Relaxed surfaces of AlCu6Si (Pmm2)

Miller indices refer to the conventional cell with roughly a = 5.1 Å, b = 4.2 Å, c = 4.5 Å. A slab's termination, or an adsorbate's site, needn't be the most stable one. Unless it was free, the lattice is the bulk crystal's, which may come from another functional.

A (010) slab (3 Al, 18 Cu and 3 Si atoms), relaxed in r2SCAN with the first 8 atoms held:
24
Lattice="4.4624 0 0 0 5.1263 0 0 0 24.5368" pbc="T T F"
Al 0.014 0 11.229
Cu 2.244 1.281 11.229
Cu 4.454 2.563 11.229
Cu 2.244 3.846 11.229
Si 1.635 0 13.308
Cu 3.809 1.286 13.308
Cu 1.581 2.563 13.308
Cu 3.809 3.84 13.308
Al 0.091 0 6.878
Cu 0.082 2.563 7.048
Cu 2.308 1.279 7.11
Cu 2.308 3.848 7.11
Si 1.606 0 9.129
Cu 3.836 1.269 9.129
Cu 3.836 3.857 9.129
Cu 1.602 2.563 9.164
Al 0.029 0 15.409
Cu 2.243 1.269 15.382
Cu 4.445 2.563 15.409
Cu 2.243 3.858 15.382
Cu 1.549 2.563 17.449
Si 1.578 0 17.527
Cu 3.782 1.262 17.483
Cu 3.782 3.864 17.483

A (001) slab (3 Al, 18 Cu and 3 Si atoms), relaxed in r2SCAN with the first 8 atoms held:
24
Lattice="4.1587 0 0 0 5.1263 0 0 0 25.9619" pbc="T T F"
Cu 2.079 1.286 11.532
Cu 2.079 3.84 11.532
Al 0 0 12.199
Cu 0 2.563 12.177
Si 2.079 0 13.821
Cu 2.079 2.563 13.766
Cu 0 1.281 14.429
Cu 0 3.846 14.429
Cu 2.079 1.291 7.293
Cu 2.079 3.835 7.293
Al 0 0 7.5
Cu 0 2.563 7.701
Si 2.079 0 9.392
Cu 2.079 2.563 9.386
Cu 0 1.26 9.957
Cu 0 3.866 9.957
Cu 2.079 1.278 15.993
Cu 2.079 3.848 15.993
Al 0 0 16.624
Cu 0 2.563 16.608
Cu 2.079 2.563 18.257
Si 2.079 0 18.39
Cu 0 1.274 18.743
Cu 0 3.852 18.743

A (012) slab (6 Al, 36 Cu and 6 Si atoms), relaxed in r2SCAN with the first 16 atoms held:
48
Lattice="5.1263 0 0 0 9.4389 0 0 0 24.4357" pbc="T T F"
Cu 1.281 2.604 11.021
Cu 3.846 2.604 11.021
Al 0 7.323 11.022
Cu 2.563 7.333 11.002
Cu 1.286 0.031 11.417
Cu 3.84 0.031 11.417
Cu 2.563 4.75 11.419
Si 0 4.724 11.467
Al 0 1.548 12.988
Cu 2.563 1.559 12.968
Cu 1.281 6.268 12.987
Cu 3.846 6.268 12.987
Cu 1.286 3.696 13.383
Cu 3.84 3.696 13.383
Si 0 8.389 13.433
Cu 2.563 8.414 13.385
Al 0 9.407 6.984
Cu 1.28 4.707 7.209
Cu 3.846 4.707 7.209
Cu 2.563 9.43 7.166
Cu 1.276 2.099 7.496
Cu 3.851 2.099 7.496
Si 0 6.773 7.48
Cu 2.563 6.844 7.513
Al 0 3.606 9.032
Cu 2.563 3.619 9.027
Cu 1.267 8.341 9.042
Cu 3.86 8.341 9.042
Si 0 1.002 9.52
Cu 2.563 1.062 9.467
Cu 1.275 5.792 9.498
Cu 3.851 5.792 9.498
Cu 1.269 0.5 14.924
Cu 3.857 0.5 14.924
Al 0 5.253 14.922
Cu 2.563 5.263 14.922
Cu 2.563 2.683 15.342
Si 0 2.645 15.413
Cu 1.268 7.423 15.367
Cu 3.858 7.423 15.367
Cu 1.279 4.202 16.88
Cu 3.847 4.202 16.88
Cu 2.563 8.958 16.891
Al 0 8.873 17.141
Cu 1.282 1.618 17.196
Cu 3.845 1.618 17.196
Cu 2.563 6.345 17.231
Si 0 6.259 17.312

A (201) slab (5 Al, 30 Cu and 5 Si atoms), relaxed in r2SCAN with the first 16 atoms held:
40
Lattice="4.1587 0 0 0 10.2923 0 0 0 23.8489" pbc="T T F"
Cu 2.079 1.391 10.079
Cu 2.079 3.964 10.084
Cu 2.079 6.532 10.087
Si 2.079 9.157 10.111
Al 0 1.328 11.526
Cu 0 3.9 11.527
Cu 0 6.455 11.515
Cu 0 9.047 11.525
Cu 2.079 0.11 12.309
Si 2.079 2.734 12.334
Cu 2.079 5.26 12.302
Cu 2.079 7.833 12.307
Cu 0 0.033 13.738
Cu 0 2.624 13.747
Al 0 5.198 13.749
Cu 0 7.77 13.749
Al 0 3.867 7.143
Cu 0 1.335 7.234
Cu 0 6.45 7.185
Cu 0 9.09 7.184
Cu 2.079 2.683 7.819
Si 2.079 5.33 7.783
Cu 2.079 7.794 7.767
Cu 2.079 0.066 7.864
Cu 0 2.608 9.327
Al 0 7.758 9.286
Cu 0 0.045 9.36
Cu 0 5.182 9.39
Cu 2.079 1.387 14.452
Cu 2.079 3.947 14.486
Si 2.079 6.615 14.533
Cu 2.079 9.122 14.473
Cu 0 1.31 16.004
Cu 0 3.919 15.997
Cu 0 6.533 16.008
Al 0 9.062 16.127
Cu 2.079 5.239 16.55
Si 2.079 0.195 16.603
Cu 2.079 2.654 16.585
Cu 2.079 7.833 16.673
